Relaxed structures from a DFT study of C on Se's site beside a vacancy of Se in the same plane in free-standing monolayer 2H-WSe2

They can include metastable forms and reference structures, such as a clean host or a free molecule. Learned potentials proposed many of the starting structures, and made any amorphous part.

A slab (CSe70W36, charge -1, net moment 1 μB), relaxed in rev-vdW-DF2:
107
Lattice="19.8263 0 0 -9.9132 17.1701 0 0 0 19" pbc="T T F"
Se -0.012 1.889 7.624
Se -1.67 4.778 7.679
Se 3.331 1.904 7.894
Se 16.528 1.907 7.86
Se 1.626 4.808 7.871
Se 14.879 4.796 7.914
Se -3.321 7.627 7.901
Se 0.008 7.617 7.903
Se -8.252 16.198 7.917
Se 8.248 16.2 7.92
Se 6.62 1.914 7.98
Se 9.919 1.917 8.001
Se 13.223 1.915 7.966
Se 4.942 4.782 7.982
Se 8.256 4.777 8.015
Se 11.566 4.777 7.996
Se 3.303 7.631 7.983
Se 6.602 7.631 8.021
Se 9.904 7.631 8.02
Se 13.206 7.634 7.982
Se -4.962 10.491 7.976
Se -1.648 10.506 7.952
Se 1.658 10.49 7.984
Se 4.955 10.487 8.017
Se 8.253 10.487 8.019
Se 11.559 10.49 8.004
Se -6.604 13.345 7.975
Se 6.602 13.346 7.997
Se 9.907 13.344 7.982
Se -3.297 13.355 7.978
Se 0.009 13.359 7.988
Se 3.308 13.351 8.003
Se -4.936 16.209 7.951
Se -1.64 16.221 7.987
Se 1.657 16.22 7.992
Se 4.952 16.212 7.962
W -1.532 2.915 9.407
W -0.01 0.117 9.525
W 1.535 2.822 9.471
W -0.151 5.645 9.487
W -3.174 5.681 9.499
W 3.299 0.009 9.592
W 16.542 0.033 9.596
W 4.931 2.858 9.631
W 14.934 2.889 9.583
W 3.243 5.708 9.633
W 13.251 5.724 9.648
W -4.94 8.565 9.638
W -1.655 8.555 9.584
W 1.628 8.558 9.64
W -3.3 11.437 9.648
W -8.261 14.319 9.636
W -4.956 14.313 9.65
W 8.264 14.33 9.648
W 6.605 0.002 9.654
W 9.921 0.005 9.674
W 13.239 0.013 9.655
W 8.257 2.861 9.681
W 11.589 2.868 9.669
W 6.585 5.716 9.688
W 9.92 5.72 9.694
W 4.935 8.574 9.691
W 8.254 8.583 9.704
W 11.572 8.583 9.685
W -6.602 11.447 9.669
W -0.002 11.437 9.655
W 3.294 11.44 9.685
W 6.604 11.452 9.695
W 9.911 11.453 9.684
W -1.649 14.309 9.664
W 1.657 14.313 9.675
W 4.963 14.325 9.672
C -0.051 1.971 10.401
Se 3.173 1.931 11.238
Se 16.711 2.031 11.197
Se 1.441 4.676 11.212
Se -0.071 7.496 11.246
Se 6.57 1.908 11.336
Se 13.302 1.941 11.31
Se 4.88 4.747 11.329
Se 15.031 4.777 11.252
Se -3.236 7.527 11.259
Se 3.247 7.59 11.34
Se 13.254 7.618 11.34
Se -1.653 10.44 11.307
Se -4.936 10.467 11.332
Se 1.625 10.456 11.341
Se -3.308 13.348 11.333
Se -0.002 13.344 11.344
Se -6.614 13.376 11.333
Se 9.918 13.393 11.337
Se -4.99 16.237 11.313
Se -1.659 16.22 11.343
Se 1.675 16.232 11.347
Se -8.312 16.302 11.255
Se 5.005 16.268 11.323
Se 8.308 16.32 11.269
Se 9.93 1.914 11.353
Se 8.249 4.764 11.366
Se 11.614 4.769 11.351
Se 6.586 7.619 11.375
Se 9.922 7.628 11.374
Se 4.942 10.488 11.37
Se 8.261 10.503 11.376
Se 11.576 10.5 11.359
Se 3.31 13.363 11.356
Se 6.623 13.39 11.353

A slab (CSe70W36, charge -2), relaxed in rev-vdW-DF2:
107
Lattice="19.8263 0 0 -9.9132 17.1701 0 0 0 19" pbc="T T F"
Se -0.004 1.871 7.61
Se -1.671 4.746 7.713
Se 3.327 1.912 7.915
Se 16.519 1.905 7.869
Se 1.619 4.799 7.901
Se 14.883 4.801 7.938
Se -3.317 7.625 7.922
Se 0.003 7.598 7.938
Se -8.259 16.197 7.937
Se 8.259 16.201 7.932
Se 6.619 1.913 7.993
Se 9.917 1.915 8.015
Se 13.22 1.913 7.975
Se 4.947 4.783 7.991
Se 8.259 4.776 8.03
Se 11.569 4.777 8.011
Se 3.299 7.63 8
Se 6.601 7.632 8.036
Se 9.907 7.631 8.037
Se 13.208 7.636 8.001
Se -4.96 10.49 7.998
Se -1.649 10.503 7.973
Se 1.654 10.484 8.004
Se 4.953 10.488 8.033
Se 8.254 10.488 8.036
Se 11.561 10.491 8.023
Se -6.604 13.347 7.993
Se 3.307 13.349 8.019
Se 6.604 13.349 8.011
Se 9.909 13.342 8
Se -3.299 13.356 7.998
Se 0.008 13.357 8.006
Se -4.943 16.212 7.97
Se -1.643 16.22 8.004
Se 1.656 16.218 8.007
Se 4.955 16.212 7.974
W -1.486 2.86 9.427
W -0.007 0.141 9.543
W 1.519 2.81 9.492
W -0.172 5.633 9.528
W -3.16 5.695 9.526
W 3.294 0.011 9.61
W 16.547 0.029 9.603
W 4.94 2.865 9.647
W 14.914 2.896 9.597
W 3.261 5.707 9.648
W -1.659 8.558 9.61
W 6.603 0.003 9.67
W 9.92 0.003 9.688
W 13.238 0.012 9.666
W 8.256 2.858 9.695
W 11.589 2.864 9.681
W 6.587 5.716 9.701
W 9.923 5.718 9.709
W 13.249 5.728 9.664
W -4.936 8.565 9.66
W 1.625 8.554 9.662
W 4.933 8.574 9.706
W 8.254 8.583 9.719
W 11.573 8.585 9.703
W -6.601 11.449 9.688
W -3.299 11.439 9.669
W -0.004 11.437 9.675
W 3.292 11.44 9.701
W 6.604 11.455 9.71
W 9.912 11.452 9.702
W -8.262 14.313 9.656
W -4.957 14.315 9.669
W -1.65 14.309 9.681
W 1.656 14.312 9.691
W 4.962 14.325 9.685
W 8.267 14.327 9.664
C -0.044 1.977 10.468
Se 16.7 2.031 11.192
Se 1.463 4.67 11.232
Se 3.17 1.94 11.253
Se 13.297 1.937 11.325
Se 4.89 4.749 11.346
Se 15.031 4.782 11.266
Se -3.234 7.531 11.292
Se -0.075 7.491 11.274
Se -1.653 10.443 11.329
Se -4.995 16.242 11.33
Se -8.32 16.304 11.273
Se 5.011 16.27 11.332
Se 8.315 16.323 11.284
Se 6.57 1.908 11.354
Se 9.93 1.913 11.366
Se 8.252 4.763 11.379
Se 11.614 4.766 11.366
Se 3.249 7.586 11.357
Se 6.586 7.619 11.388
Se 9.922 7.627 11.388
Se 13.254 7.618 11.358
Se -4.936 10.468 11.351
Se 1.625 10.454 11.36
Se 4.942 10.489 11.384
Se 8.26 10.503 11.39
Se 11.576 10.501 11.378
Se -0.002 13.345 11.36
Se -6.614 13.379 11.355
Se -3.309 13.351 11.351
Se 3.311 13.364 11.37
Se 6.623 13.393 11.368
Se 9.918 13.391 11.354
Se -1.66 16.221 11.359
Se 1.676 16.232 11.361
